Relaxed structures from a DFT study of the etch step (*Si)2(*SiH)Si(OH) + HF(g) → (*Si)(*SiH)SiF(OH) + *SiH (HF breaking the Si-Si back bond) on Si(100)-(2×1), with one H on each dimer atom

They can include metastable forms, forms that only their symmetry keeps from distorting, and reference structures, such as a clean host or a free molecule. Many lattices were held, and may come from another functional. Learned potentials proposed many of the starting structures, and made any amorphous part.

A slab (1 F, 25 H, 1 O and 56 Si atoms), relaxed in r2SCAN+rVV10 with the first 32 atoms held:
83
Lattice="10.8715 0 0 0 10.8715 0 0 0 25" pbc="T T F"
H 0.806 0.806 6.005
H 6.239 0.804 6
H 1.912 1.912 6.005
H 7.35 1.914 6
H 3.524 3.524 6.005
H 8.957 3.522 6
H 4.63 4.63 6.005
H 10.068 4.632 6
H 0.804 6.239 6
H 6.242 6.242 6.005
H 7.348 7.348 6.005
H 1.914 7.35 6
H 3.522 8.957 6
H 8.959 8.959 6.005
H 4.632 10.068 6
H 10.066 10.066 6.005
Si 0 0 6.928
Si 5.436 0 6.928
Si 2.718 2.718 6.928
Si 8.154 2.718 6.928
Si 0 5.436 6.928
Si 5.436 5.436 6.928
Si 2.718 8.154 6.928
Si 8.154 8.154 6.928
Si 4.077 1.359 8.287
Si 9.513 1.359 8.287
Si 1.359 4.077 8.287
Si 6.795 4.077 8.287
Si 4.077 6.795 8.287
Si 9.513 6.795 8.287
Si 1.359 9.513 8.287
Si 6.795 9.513 8.287
Si 8.13 0.023 9.641
Si 5.459 2.694 9.642
Si 10.849 2.742 9.642
Si 8.175 5.414 9.642
Si 2.695 5.458 9.642
Si 0.024 8.129 9.641
Si 5.412 8.177 9.642
Si 2.741 10.851 9.643
Si 1.362 1.365 10.918
Si 4.076 4.075 10.915
Si 6.792 6.793 10.917
Si 9.51 9.509 10.912
Si 6.795 1.358 11.081
Si 9.512 4.078 11.079
Si 1.36 6.795 11.082
Si 4.076 9.513 11.08
Si 2.725 2.72 12.239
Si 5.435 5.429 12.232
Si 8.154 8.151 12.23
Si 0.003 10.867 12.223
Si 8.152 2.721 12.478
Si 10.869 5.436 12.48
Si 2.72 8.153 12.479
Si 5.438 10.868 12.481
Si 9.577 1.27 13.708
Si 4.013 1.436 13.725
Si 1.448 4.022 13.725
Si 6.718 4.148 13.724
Si 4.155 6.72 13.719
Si 9.435 6.869 13.721
Si 6.872 9.431 13.722
Si 1.281 9.584 13.718
Si 2.221 0.497 14.932
Si 0.517 2.196 14.884
Si 4.932 3.224 14.945
Si 7.645 5.941 14.938
Si 5.942 7.644 14.942
Si 10.368 8.656 14.941
Si 8.663 10.356 14.94
Si 3.236 4.953 14.97
H 2.567 0.143 16.339
H 0.105 2.551 16.296
H 5.31 2.848 16.339
H 8.022 5.565 16.332
H 5.567 8.024 16.334
H 10.747 8.282 16.334
H 8.29 10.745 16.332
O 2.861 5.481 16.486
H 2.608 4.791 17.118
H 1.332 2.834 17.293
F 2.063 3.129 17.805

A slab (1 F, 25 H, 1 O and 56 Si atoms), relaxed in r2SCAN+rVV10 with the first 32 atoms held:
83
Lattice="10.8715 0 0 0 10.8715 0 0 0 25" pbc="T T F"
H 0.806 0.806 6.005
H 6.239 0.804 6
H 1.912 1.912 6.005
H 7.35 1.914 6
H 3.524 3.524 6.005
H 8.957 3.522 6
H 4.63 4.63 6.005
H 10.068 4.632 6
H 0.804 6.239 6
H 6.242 6.242 6.005
H 7.348 7.348 6.005
H 1.914 7.35 6
H 3.522 8.957 6
H 8.959 8.959 6.005
H 4.632 10.068 6
H 10.066 10.066 6.005
Si 0 0 6.928
Si 5.436 0 6.928
Si 2.718 2.718 6.928
Si 8.154 2.718 6.928
Si 0 5.436 6.928
Si 5.436 5.436 6.928
Si 2.718 8.154 6.928
Si 8.154 8.154 6.928
Si 4.077 1.359 8.287
Si 9.513 1.359 8.287
Si 1.359 4.077 8.287
Si 6.795 4.077 8.287
Si 4.077 6.795 8.287
Si 9.513 6.795 8.287
Si 1.359 9.513 8.287
Si 6.795 9.513 8.287
Si 8.131 0.027 9.64
Si 5.459 2.707 9.644
Si 10.854 2.736 9.633
Si 8.144 5.426 9.633
Si 2.7 5.462 9.644
Si 0.038 8.13 9.64
Si 2.749 10.828 9.649
Si 5.411 8.171 9.652
Si 1.371 1.352 10.905
Si 4.092 4.1 10.928
Si 6.77 6.788 10.95
Si 9.527 9.517 10.897
Si 9.475 4.07 11.023
Si 6.791 1.366 11.077
Si 1.372 6.794 11.091
Si 4.072 9.479 11.114
Si 2.733 2.722 12.204
Si 8.166 8.168 12.203
Si 0.018 10.866 12.222
Si 5.423 5.43 12.315
Si 10.8 5.441 12.391
Si 5.43 0.01 12.471
Si 8.172 2.719 12.466
Si 2.731 8.106 12.566
Si 1.318 3.972 13.572
Si 9.617 1.294 13.705
Si 3.998 1.451 13.715
Si 6.78 4.15 13.745
Si 9.445 6.887 13.691
Si 6.918 9.487 13.674
Si 1.293 9.598 13.735
Si 4.217 6.722 13.893
H 2.223 4.927 14.264
Si 2.21 0.533 14.943
Si 0.511 2.239 14.933
Si 7.69 5.98 14.949
Si 6.051 7.746 14.949
Si 10.369 8.668 14.928
Si 8.686 10.388 14.918
Si 5.093 3.089 14.996
Si 3.975 5.087 15.66
H 2.591 0.171 16.34
H 5.632 2.509 16.267
H 0.12 2.654 16.31
H 8.113 5.616 16.332
H 5.735 8.217 16.324
H 10.728 8.277 16.323
H 8.286 10.758 16.308
F 2.608 4.879 16.487
O 5.009 5.679 16.81
H 5.047 5.209 17.649

A slab (1 F, 25 H, 1 O and 56 Si atoms), relaxed in r2SCAN+rVV10 with the first 32 atoms held:
83
Lattice="10.8715 0 0 0 10.8715 0 0 0 25" pbc="T T F"
H 0.806 0.806 6.005
H 6.239 0.804 6
H 1.912 1.912 6.005
H 7.35 1.914 6
H 3.524 3.524 6.005
H 8.957 3.522 6
H 4.63 4.63 6.005
H 10.068 4.632 6
H 0.804 6.239 6
H 6.242 6.242 6.005
H 7.348 7.348 6.005
H 1.914 7.35 6
H 3.522 8.957 6
H 8.959 8.959 6.005
H 4.632 10.068 6
H 10.066 10.066 6.005
Si 0 0 6.928
Si 5.436 0 6.928
Si 2.718 2.718 6.928
Si 8.154 2.718 6.928
Si 0 5.436 6.928
Si 5.436 5.436 6.928
Si 2.718 8.154 6.928
Si 8.154 8.154 6.928
Si 4.077 1.359 8.287
Si 9.513 1.359 8.287
Si 1.359 4.077 8.287
Si 6.795 4.077 8.287
Si 4.077 6.795 8.287
Si 9.513 6.795 8.287
Si 1.359 9.513 8.287
Si 6.795 9.513 8.287
Si 8.132 0.022 9.643
Si 5.461 2.692 9.641
Si 10.849 2.741 9.643
Si 8.175 5.414 9.64
Si 2.694 5.459 9.642
Si 0.023 8.131 9.642
Si 5.41 8.178 9.642
Si 2.74 10.851 9.642
Si 1.358 1.36 10.92
Si 4.078 4.075 10.911
Si 6.795 6.796 10.913
Si 9.515 9.513 10.918
Si 6.796 1.357 11.082
Si 9.51 4.077 11.079
Si 1.361 6.798 11.082
Si 4.071 9.513 11.081
Si 2.726 2.717 12.231
Si 5.439 5.43 12.223
Si 8.154 8.153 12.229
Si 0.009 10.864 12.238
Si 8.158 2.715 12.481
Si 10.866 5.441 12.476
Si 2.712 8.16 12.487
Si 5.435 10.866 12.479
Si 9.59 1.278 13.719
Si 4.001 1.425 13.723
Si 1.426 4.002 13.711
Si 6.724 4.151 13.716
Si 4.163 6.731 13.706
Si 9.436 6.875 13.722
Si 6.868 9.433 13.719
Si 1.281 9.583 13.745
Si 0.513 2.204 14.932
Si 4.935 3.216 14.928
Si 3.238 4.931 14.893
Si 7.646 5.942 14.934
Si 5.946 7.643 14.944
Si 8.656 10.363 14.936
Si 2.215 0.501 14.952
Si 10.357 8.661 14.954
H 0.139 2.596 16.327
H 5.284 2.873 16.34
H 8.018 5.559 16.329
H 5.575 8.014 16.338
F 2.624 8.052 16.315
H 8.274 10.746 16.328
H 2.591 0.152 16.351
O 2.857 5.505 16.44
H 10.695 8.284 16.354
H 2.673 7.115 16.48
H 2.42 4.904 17.052

A slab (1 F, 25 H, 1 O and 56 Si atoms), relaxed in r2SCAN+rVV10 with the first 32 atoms held:
83
Lattice="10.8715 0 0 0 10.8715 0 0 0 25" pbc="T T F"
H 0.806 0.806 6.005
H 6.239 0.804 6
H 1.912 1.912 6.005
H 7.35 1.914 6
H 3.524 3.524 6.005
H 8.957 3.522 6
H 4.63 4.63 6.005
H 10.068 4.632 6
H 0.804 6.239 6
H 6.242 6.242 6.005
H 7.348 7.348 6.005
H 1.914 7.35 6
H 3.522 8.957 6
H 8.959 8.959 6.005
H 4.632 10.068 6
H 10.066 10.066 6.005
Si 0 0 6.928
Si 5.436 0 6.928
Si 2.718 2.718 6.928
Si 8.154 2.718 6.928
Si 0 5.436 6.928
Si 5.436 5.436 6.928
Si 2.718 8.154 6.928
Si 8.154 8.154 6.928
Si 4.077 1.359 8.287
Si 9.513 1.359 8.287
Si 1.359 4.077 8.287
Si 6.795 4.077 8.287
Si 4.077 6.795 8.287
Si 9.513 6.795 8.287
Si 1.359 9.513 8.287
Si 6.795 9.513 8.287
Si 8.131 0.022 9.642
Si 5.459 2.694 9.641
Si 10.849 2.742 9.642
Si 8.174 5.414 9.642
Si 2.694 5.459 9.642
Si 0.024 8.13 9.641
Si 5.413 8.176 9.643
Si 2.742 10.849 9.642
Si 1.361 1.362 10.915
Si 4.079 4.077 10.912
Si 6.792 6.794 10.92
Si 9.511 9.508 10.915
Si 6.794 1.358 11.081
Si 9.512 4.079 11.079
Si 1.359 6.797 11.082
Si 4.076 9.513 11.081
Si 2.728 2.715 12.229
Si 5.431 5.431 12.233
Si 8.157 8.148 12.234
Si 0.002 10.868 12.224
Si 8.151 2.722 12.478
Si 10.867 5.439 12.479
Si 2.721 8.153 12.483
Si 5.438 10.867 12.482
Si 9.577 1.274 13.709
Si 4.012 1.437 13.724
Si 1.447 4.015 13.708
Si 6.719 4.152 13.724
Si 4.147 6.713 13.726
Si 9.436 6.867 13.732
Si 6.872 9.43 13.723
Si 1.28 9.587 13.72
Si 2.221 0.501 14.936
Si 0.517 2.199 14.886
Si 4.936 3.225 14.945
Si 7.642 5.941 14.946
Si 5.939 7.642 14.94
Si 10.367 8.658 14.945
Si 8.662 10.359 14.94
Si 3.226 4.928 14.971
H 2.572 0.144 16.341
H 0.126 2.575 16.298
H 5.312 2.844 16.338
H 8.009 5.562 16.34
H 5.565 8.025 16.332
H 10.749 8.29 16.34
H 8.288 10.748 16.332
H 0.008 4.206 16.531
O 2.848 5.304 16.532
F 0.037 5.133 16.681
H 1.911 5.452 16.724

A slab (1 F, 25 H, 1 O and 56 Si atoms), relaxed in r2SCAN+rVV10 with the first 32 atoms held:
83
Lattice="10.8715 0 0 0 10.8715 0 0 0 25" pbc="T T F"
H 0.806 0.806 6.005
H 6.239 0.804 6
H 1.912 1.912 6.005
H 7.35 1.914 6
H 3.524 3.524 6.005
H 8.957 3.522 6
H 4.63 4.63 6.005
H 10.068 4.632 6
H 0.804 6.239 6
H 6.242 6.242 6.005
H 7.348 7.348 6.005
H 1.914 7.35 6
H 3.522 8.957 6
H 8.959 8.959 6.005
H 4.632 10.068 6
H 10.066 10.066 6.005
Si 0 0 6.928
Si 5.436 0 6.928
Si 2.718 2.718 6.928
Si 8.154 2.718 6.928
Si 0 5.436 6.928
Si 5.436 5.436 6.928
Si 2.718 8.154 6.928
Si 8.154 8.154 6.928
Si 4.077 1.359 8.287
Si 9.513 1.359 8.287
Si 1.359 4.077 8.287
Si 6.795 4.077 8.287
Si 4.077 6.795 8.287
Si 9.513 6.795 8.287
Si 1.359 9.513 8.287
Si 6.795 9.513 8.287
Si 8.132 0.022 9.642
Si 5.459 2.694 9.641
Si 10.849 2.741 9.641
Si 8.173 5.414 9.643
Si 2.694 5.46 9.642
Si 0.024 8.13 9.641
Si 5.412 8.176 9.642
Si 2.741 10.849 9.643
Si 1.362 1.362 10.916
Si 4.078 4.078 10.912
Si 6.789 6.794 10.92
Si 9.513 9.509 10.915
Si 6.795 1.358 11.08
Si 9.513 4.078 11.077
Si 1.36 6.797 11.084
Si 4.075 9.51 11.082
Si 2.722 2.723 12.23
Si 5.429 5.433 12.237
Si 8.154 8.151 12.231
Si 0.003 10.869 12.227
Si 8.155 2.718 12.475
Si -0.001 5.436 12.478
Si 2.722 8.151 12.489
Si 5.439 10.863 12.478
Si 9.584 1.276 13.71
Si 4.015 1.439 13.712
Si 1.443 4.014 13.718
Si 6.723 4.149 13.716
Si 4.148 6.715 13.74
Si 9.436 6.869 13.722
Si 6.871 9.43 13.723
Si 1.276 9.581 13.727
Si 2.202 0.527 14.904
Si 0.494 2.225 14.914
Si 4.943 3.219 14.934
Si 7.648 5.937 14.939
Si 5.946 7.641 14.946
Si 10.359 8.658 14.947
Si 8.659 10.364 14.938
Si 3.23 4.926 14.971
H 2.571 0.199 16.33
H 0.122 2.578 16.316
H 5.328 2.835 16.324
H 8.027 5.557 16.331
H 5.579 8.024 16.34
H 10.737 8.284 16.341
H 8.284 10.748 16.33
O 2.843 5.39 16.509
H 2.68 4.657 17.116
H 2.588 1.831 17.246
F 2.718 2.651 17.673

A slab (1 F, 25 H, 1 O and 56 Si atoms), relaxed in r2SCAN+rVV10 with the first 32 atoms held:
83
Lattice="10.8715 0 0 0 10.8715 0 0 0 25" pbc="T T F"
H 0.806 0.806 6.005
H 6.239 0.804 6
H 1.912 1.912 6.005
H 7.35 1.914 6
H 3.524 3.524 6.005
H 8.957 3.522 6
H 4.63 4.63 6.005
H 10.068 4.632 6
H 0.804 6.239 6
H 6.242 6.242 6.005
H 7.348 7.348 6.005
H 1.914 7.35 6
H 3.522 8.957 6
H 8.959 8.959 6.005
H 4.632 10.068 6
H 10.066 10.066 6.005
Si 0 0 6.928
Si 5.436 0 6.928
Si 2.718 2.718 6.928
Si 8.154 2.718 6.928
Si 0 5.436 6.928
Si 5.436 5.436 6.928
Si 2.718 8.154 6.928
Si 8.154 8.154 6.928
Si 4.077 1.359 8.287
Si 9.513 1.359 8.287
Si 1.359 4.077 8.287
Si 6.795 4.077 8.287
Si 4.077 6.795 8.287
Si 9.513 6.795 8.287
Si 1.359 9.513 8.287
Si 6.795 9.513 8.287
Si 8.13 0.027 9.64
Si 5.459 2.706 9.644
Si 10.854 2.736 9.633
Si 8.145 5.426 9.633
Si 2.7 5.462 9.644
Si 0.037 8.13 9.64
Si 2.749 10.829 9.649
Si 5.411 8.171 9.653
Si 1.37 1.35 10.904
Si 4.091 4.099 10.927
Si 9.525 9.517 10.897
Si 9.476 4.07 11.024
Si 6.77 6.787 10.95
Si 6.791 1.366 11.077
Si 1.372 6.794 11.089
Si 4.073 9.481 11.115
Si 2.73 2.723 12.203
Si 8.163 8.17 12.206
Si 0.018 10.865 12.222
Si 5.424 5.427 12.313
Si 10.803 5.441 12.391
Si 5.429 0.015 12.475
Si 8.172 2.717 12.466
Si 2.733 8.106 12.562
Si 1.317 3.97 13.574
Si 9.617 1.292 13.705
Si 3.995 1.461 13.718
Si 6.778 4.145 13.746
Si 9.447 6.887 13.688
Si 6.919 9.493 13.681
Si 1.295 9.597 13.733
Si 4.209 6.713 13.884
H 2.226 4.913 14.273
Si 2.21 0.533 14.942
Si 0.509 2.236 14.934
Si 7.698 5.97 14.945
Si 6.054 7.73 14.923
Si 10.372 8.666 14.928
Si 8.69 10.388 14.924
Si 5.101 3.084 15.012
Si 4.004 5.094 15.675
H 2.59 0.168 16.339
H 5.646 2.484 16.266
H 0.119 2.651 16.311
H 8.12 5.618 16.33
H 5.722 8.169 16.314
H 10.73 8.275 16.323
H 8.293 10.759 16.314
F 2.611 5.035 16.48
O 5.102 5.504 16.84
H 4.944 6.291 17.371

A slab (1 F, 25 H, 1 O and 56 Si atoms), relaxed in r2SCAN+rVV10 with the first 32 atoms held:
83
Lattice="10.8715 0 0 0 10.8715 0 0 0 25" pbc="T T F"
H 0.806 0.806 6.005
H 6.239 0.804 6
H 1.912 1.912 6.005
H 7.35 1.914 6
H 3.524 3.524 6.005
H 8.957 3.522 6
H 4.63 4.63 6.005
H 10.068 4.632 6
H 0.804 6.239 6
H 6.242 6.242 6.005
H 7.348 7.348 6.005
H 1.914 7.35 6
H 3.522 8.957 6
H 8.959 8.959 6.005
H 4.632 10.068 6
H 10.066 10.066 6.005
Si 0 0 6.928
Si 5.436 0 6.928
Si 2.718 2.718 6.928
Si 8.154 2.718 6.928
Si 0 5.436 6.928
Si 5.436 5.436 6.928
Si 2.718 8.154 6.928
Si 8.154 8.154 6.928
Si 4.077 1.359 8.287
Si 9.513 1.359 8.287
Si 1.359 4.077 8.287
Si 6.795 4.077 8.287
Si 4.077 6.795 8.287
Si 9.513 6.795 8.287
Si 1.359 9.513 8.287
Si 6.795 9.513 8.287
Si 2.727 0.011 9.633
Si 8.128 0.023 9.639
Si 5.447 2.695 9.643
Si 2.691 5.455 9.643
Si 0.024 8.115 9.64
Si 5.419 8.17 9.633
Si 10.853 2.743 9.654
Si 8.198 5.404 9.65
Si 4.055 4.065 10.925
Si 6.804 6.782 10.906
Si 9.507 9.497 10.897
Si 1.367 1.386 10.952
Si 4.082 9.549 11.02
Si 6.79 1.364 11.075
Si 9.545 4.081 11.12
Si 1.357 6.781 11.091
Si 5.43 5.422 12.205
Si 8.16 8.134 12.225
Si 10.854 10.861 12.204
Si 2.722 2.741 12.313
Si 2.715 8.222 12.389
Si 8.137 2.726 12.477
Si 5.44 10.851 12.459
Si 0.051 5.419 12.571
Si 4.179 6.834 13.573
Si 9.531 1.232 13.676
Si 4.012 1.381 13.727
Si 6.689 4.156 13.723
Si 9.425 6.854 13.737
Si 6.86 9.407 13.706
Si 1.255 9.563 13.687
Si 1.45 3.949 13.904
H 3.23 5.929 14.265
Si 2.173 0.462 14.906
Si 0.409 2.112 14.926
Si 7.616 5.942 14.948
Si 5.911 7.643 14.934
Si 10.349 8.649 14.937
Si 8.633 10.337 14.924
Si 5.061 3.047 15.014
Si 3.052 4.135 15.726
H 2.543 0.095 16.312
H 10.859 2.407 16.323
H 5.668 2.469 16.253
H 7.98 5.564 16.344
H 5.492 8.036 16.308
H 10.748 8.293 16.329
H 8.262 10.738 16.313
F 3.168 5.55 16.468
H 2.677 2.265 16.984
O 2.546 3.218 16.996

A slab (1 F, 25 H, 1 O and 56 Si atoms), relaxed in r2SCAN+rVV10 with the first 32 atoms held:
83
Lattice="10.8715 0 0 0 10.8715 0 0 0 25" pbc="T T F"
H 0.806 0.806 6.006
H 6.239 0.804 6
H 1.912 1.912 6.006
H 7.35 1.914 6
H 3.524 3.524 6.006
H 8.957 3.522 6
H 4.63 4.63 6.006
H 10.068 4.632 6
H 0.804 6.239 6
H 6.242 6.242 6.006
H 7.348 7.348 6.006
H 1.914 7.35 6
H 3.522 8.957 6
H 8.959 8.959 6.006
H 4.632 10.068 6
H 10.066 10.066 6.006
Si 0 0 6.928
Si 5.436 0 6.928
Si 2.718 2.718 6.928
Si 8.154 2.718 6.928
Si 0 5.436 6.928
Si 5.436 5.436 6.928
Si 2.718 8.154 6.928
Si 8.154 8.154 6.928
Si 4.077 1.359 8.287
Si 9.513 1.359 8.287
Si 1.359 4.077 8.287
Si 6.795 4.077 8.287
Si 4.077 6.795 8.287
Si 9.513 6.795 8.287
Si 1.359 9.513 8.287
Si 6.795 9.513 8.287
Si 2.728 0.009 9.634
Si 8.127 0.023 9.64
Si 5.448 2.695 9.644
Si 8.197 5.404 9.65
Si 2.692 5.453 9.644
Si 0.024 8.117 9.641
Si 5.419 8.172 9.634
Si 10.855 2.743 9.654
Si 4.055 4.063 10.929
Si 6.804 6.784 10.906
Si 9.508 9.5 10.898
Si 1.367 1.384 10.952
Si 4.083 9.548 11.025
Si 6.789 1.364 11.078
Si 9.543 4.08 11.116
Si 1.36 6.782 11.09
Si 5.431 5.424 12.206
Si 8.161 8.135 12.224
Si 10.856 10.862 12.207
Si 2.729 2.73 12.316
Si 2.713 8.222 12.394
Si 8.137 2.726 12.478
Si 5.437 10.854 12.466
Si 0.048 5.421 12.562
Si 4.186 6.839 13.578
Si 9.531 1.235 13.682
Si 4.011 1.377 13.749
Si 6.691 4.159 13.722
Si 9.43 6.857 13.735
Si 6.863 9.41 13.706
Si 1.267 9.578 13.69
Si 1.442 3.946 13.886
H 3.25 5.932 14.288
Si 2.184 0.455 14.947
Si 0.424 2.1 14.922
Si 7.622 5.944 14.945
Si 5.92 7.647 14.936
Si 10.36 8.653 14.93
Si 8.638 10.335 14.926
Si 5.07 3.052 15.018
Si 3.057 4.148 15.683
H 2.533 0.035 16.332
H 10.856 2.429 16.314
H 5.675 2.504 16.268
H 7.986 5.563 16.341
H 5.502 8.037 16.312
H 10.752 8.295 16.325
H 8.267 10.733 16.315
F 3.114 5.538 16.49
O 2.645 3.046 16.842
H 1.84 3.184 17.352
